Relaxed structures from a DFT study of Al on Si's site next to interstitial O in Si3N4 (P63/m)

They can include metastable forms, forms that only their symmetry keeps from distorting, and reference structures, such as a clean host or a free molecule. Many lattices were held, and may come from another functional. Learned potentials proposed many of the starting structures, and made any amorphous part.

A supercell with the defect (1 Al, 96 N, 1 O and 71 Si atoms, net moment 1 μB), relaxed in HSE06:
169
Lattice="0 -13.173 0 11.4082 -6.5865 0 -3.8027 6.5865 11.6245" pbc="T T T"
N 8.631 -15.317 0.739
Si 5.391 -14.708 0.733
Si 10.042 -14.32 0.735
N 5.223 -12.973 0.727
N 1.393 -11.19 0.725
N 8.982 -11.201 0.729
Si -0.193 -10.493 0.725
Si 7.399 -10.504 0.725
N 0.013 -8.777 0.729
N 4.815 -8.781 0.737
N 7.608 -8.773 0.711
Si 1.605 -8.102 0.726
Si 9.207 -8.094 0.724
N 1.423 -6.376 0.73
N 9.005 -6.376 0.719
N 1.012 -2.166 0.725
N 3.785 -2.167 0.726
Si 2.41 -1.139 0.721
Si 6.211 -7.786 0.794
Si 3.58 -3.886 0.765
N 5.158 -4.495 0.871
N 10.393 -17.585 2.169
Si 7.819 -15.839 2.182
N 6.24 -15.123 2.188
N 2.385 -13.372 2.175
N 10.012 -13.372 2.188
Si 5.19 -12.024 2.179
Si 2.215 -11.65 2.174
Si 9.814 -11.651 2.185
N 3.809 -10.984 2.185
N 6.589 -10.992 2.178
Si 4.007 -9.271 2.194
N 2.431 -8.556 2.184
N 10.03 -8.555 2.177
N 6.187 -6.784 2.195
Si 1.372 -5.429 2.187
Si 8.981 -5.425 2.175
Si 6.001 -5.035 2.221
N -0.009 -4.388 2.179
N 2.747 -4.385 2.206
N 7.608 -4.383 2.205
Si 0.21 -2.675 2.176
N 8.627 -15.344 3.638
Si 5.397 -14.692 3.635
Si 10.03 -14.326 3.636
N 5.213 -12.966 3.636
N 1.374 -11.198 3.619
N 8.974 -11.204 3.635
Si -0.214 -10.498 3.624
Si 7.392 -10.496 3.636
N 0 -8.783 3.633
N 4.822 -8.762 3.64
N 7.602 -8.779 3.63
Si 1.591 -8.107 3.636
Si 9.195 -8.104 3.63
N 1.407 -6.383 3.638
N 9.012 -6.38 3.628
Si 3.587 -3.912 3.647
N 1.015 -2.171 3.627
N 3.805 -2.195 3.634
Si 2.423 -1.157 3.619
Si 6.222 -7.736 3.65
N 5.169 -4.622 3.683
Si 5.181 -12.018 5.087
Si 2.209 -11.653 5.064
N 3.8 -10.978 5.084
N 6.583 -10.996 5.087
Si 4.013 -9.262 5.093
N 2.428 -8.559 5.088
N -1.407 -6.792 5.088
N 6.201 -6.793 5.102
Si 1.378 -5.435 5.09
Si 8.983 -5.433 5.082
Si -1.594 -5.068 5.084
Si 6.013 -5.067 5.113
N -0.003 -4.393 5.08
N 2.776 -4.409 5.1
N 7.604 -4.392 5.099
Si 0.209 -2.678 5.074
Si 7.817 -2.675 5.086
N -1.376 -1.971 5.081
N 6.232 -1.968 5.089
N 2.395 -0.206 5.069
N -1.023 2.173 5.075
N 8.626 -15.349 6.538
N 5.209 -12.966 6.542
N 1.365 -11.216 6.508
N 8.978 -11.204 6.535
Si -0.218 -10.502 6.528
Si 7.393 -10.501 6.54
N 0 -8.787 6.537
N 4.822 -8.761 6.545
N 7.608 -8.787 6.541
Si 1.59 -8.113 6.54
Si 9.199 -8.109 6.536
Si -1.38 -7.744 6.537
Si 6.23 -7.745 6.549
N 1.412 -6.389 6.541
N 9.015 -6.385 6.536
Si 3.592 -3.916 6.545
N 1.02 -2.182 6.526
N 3.803 -2.197 6.539
Si 5.396 -1.519 6.539
Si 2.421 -1.16 6.512
N 5.175 -4.618 6.56
Si 2.21 1.516 7.949
Si 5.181 -12.018 7.997
N 3.798 -10.978 7.982
N 6.588 -10.999 7.997
Si 4.017 -9.259 8
N 2.424 -8.566 7.995
N -1.417 -6.792 7.987
N 6.214 -6.79 7.995
Si 1.385 -5.442 7.993
Si -1.59 -5.07 7.982
Si 6.016 -5.07 8.002
N 0.002 -4.408 7.973
N 2.789 -4.422 7.997
N 7.601 -4.391 7.998
Si 0.208 -2.697 7.972
Si 7.821 -2.677 7.989
N -1.365 -1.97 7.987
N 6.239 -1.965 7.989
N 2.39 -0.216 7.975
Si -2.432 1.152 7.988
N -1.049 2.192 7.975
N 1.345 2.045 9.345
Si 7.413 -10.494 9.441
N -0.009 -8.759 9.443
N 7.619 -8.778 9.443
N 4.827 -8.731 9.44
Si -1.391 -7.727 9.443
Si 6.24 -7.734 9.448
N 1.42 -6.385 9.449
N -2.41 -4.605 9.433
Si 3.602 -3.936 9.448
N 1.044 -2.253 9.419
N 3.831 -2.217 9.434
Si -2.197 -1.517 9.443
Si 5.413 -1.516 9.442
Si 2.433 -1.244 9.362
N -2.382 0.209 9.446
Si -0.258 2.71 9.427
N -2.784 4.412 9.443
Si 1.593 -8.11 9.451
N 5.184 -4.631 9.456
N 5.203 0.203 9.451
O 0.931 0.162 10.659
Si 5.214 -11.992 10.896
N 6.643 -11.015 10.894
N 3.9 -10.935 10.898
Si 4.046 -9.25 10.903
N 2.426 -8.584 10.9
N -1.427 -6.78 10.892
N 6.216 -6.79 10.904
Si 1.386 -5.439 10.902
Si -1.589 -5.058 10.892
Si 6.026 -5.069 10.906
N 0.007 -4.4 10.898
N 2.789 -4.414 10.901
N 7.614 -4.391 10.901
Si 0.218 -2.688 10.889
Si 7.821 -2.677 10.898
N -1.363 -1.977 10.894
N 6.235 -1.97 10.898
N 2.28 -0.299 10.859
Si -2.405 1.16 10.902
Al 2.185 1.684 10.945
N -1.018 2.206 10.905
